Relaxed structures: WSeTe on Mo0.75W0.25S2

In the stack, the two sheets are strained by up to about 3% to share a cell.

The stack (Mo12S32Se13Te13W17), relaxed in r2SCAN+rVV10:
87
Lattice="12.5168 0 0 -6.2584 10.8398 0 0 0 24.2476" pbc="T T F"
S 0.002 1.808 6.983
S 3.129 1.807 6.986
S 6.259 1.808 6.986
S 9.386 1.808 6.985
S -1.563 4.517 6.984
S 1.565 4.515 6.986
S 4.694 4.516 6.986
S 7.822 4.515 6.986
S -3.128 7.228 6.986
S -0.001 7.228 6.987
S 3.13 7.228 6.986
S 6.257 7.227 6.986
S -4.693 9.935 6.984
S -1.565 9.935 6.986
S 1.564 9.936 6.985
S 4.693 9.935 6.984
Mo 9.382 -0.001 8.555
Mo -1.563 2.716 8.555
W 1.566 2.709 8.557
Mo 4.694 2.714 8.56
W 7.823 2.712 8.559
Mo -3.124 5.418 8.558
Mo -0.003 5.418 8.558
Mo 3.134 5.417 8.559
Mo 6.254 5.417 8.56
Mo -4.695 8.133 8.558
W -1.565 8.13 8.56
Mo 1.564 8.136 8.559
W 4.692 8.13 8.558
Mo -6.255 10.836 8.553
Mo -3.134 10.836 8.558
Mo 0.003 10.838 8.558
S 0.002 1.804 10.122
S 3.128 1.802 10.13
S 6.261 1.809 10.134
S 9.39 1.811 10.125
S -1.56 4.516 10.131
S 1.567 4.513 10.132
S 4.694 4.516 10.137
S 7.825 4.517 10.134
S -3.128 7.227 10.135
S 0 7.228 10.134
S 3.128 7.229 10.134
S 6.254 7.228 10.132
S -4.698 9.934 10.128
S -1.566 9.934 10.135
S 1.564 9.94 10.132
S 4.691 9.938 10.124
Te 5.606 0.448 13.793
Te 8.973 1.279 13.798
Te -0.173 2.118 13.8
Te 3.199 2.953 13.794
Te 6.567 3.782 13.792
Te -2.583 4.618 13.795
Te 0.789 5.453 13.794
Te 4.163 6.283 13.792
Te 7.533 7.118 13.793
Te -1.616 7.953 13.791
Te 1.755 8.782 13.793
Te 5.127 9.617 13.799
Te -4.019 10.457 13.796
W 0.311 0.17 15.634
W 3.681 1.006 15.633
W 7.048 1.837 15.633
W 10.418 2.672 15.634
W 1.273 3.507 15.634
W 4.644 4.339 15.633
W 8.012 5.172 15.632
W -1.135 6.008 15.632
W 2.236 6.84 15.632
W 5.607 7.673 15.633
W -3.54 8.508 15.632
W -0.171 9.341 15.631
W 3.198 10.175 15.633
Se 5.605 0.447 17.23
Se 8.976 1.282 17.23
Se -0.172 2.115 17.23
Se 3.199 2.95 17.23
Se 6.569 3.783 17.229
Se -2.579 4.617 17.229
Se 0.791 5.452 17.23
Se 4.161 6.284 17.229
Se 7.532 7.118 17.23
Se -1.616 7.953 17.229
Se 1.754 8.786 17.229
Se 5.124 9.62 17.23
Se -4.022 10.454 17.229
